Relaxed structures from a DFT study of gaseous TaH2F3; name: trifluorodihydridotantalum

They can include metastable forms and fragments. An ion may have rearranged or come apart. Learned potentials proposed many of the starting structures.

The neutral form of TaH2F3 (3 F, 2 H and 1 Ta atoms, singlet), relaxed in ωB97X-D3(BJ):
6
pbc="F F F"
Ta -0.025 -0.033 0.05
H 1.69 0.315 0.001
H -1.092 0.5 -1.23
F -0.719 -0.982 1.482
F -0.222 1.688 0.756
F 0.369 -1.488 -1.059

The cation of TaH2F3 (3 F, 2 H and 1 Ta atoms, charge +1, doublet), relaxed in ωB97X-D3(BJ):
6
pbc="F F F"
Ta -0.092 -0.419 0.457
H 0.932 1.081 -0.918
H 0.253 1.149 -1.26
F 0.324 -1.48 1.865
F -1.089 1.024 0.942
F -0.327 -1.355 -1.085

The anion of TaH2F3 (3 F, 2 H and 1 Ta atoms, charge -1, doublet), relaxed in ωB97X-D3(BJ):
6
pbc="F F F"
Ta -0.058 -0.047 0.052
H 1.697 0.388 0.014
H -0.092 0.921 -1.476
F -1.315 -1.073 1.198
F -0.488 1.488 1.115
F 0.255 -1.677 -0.903
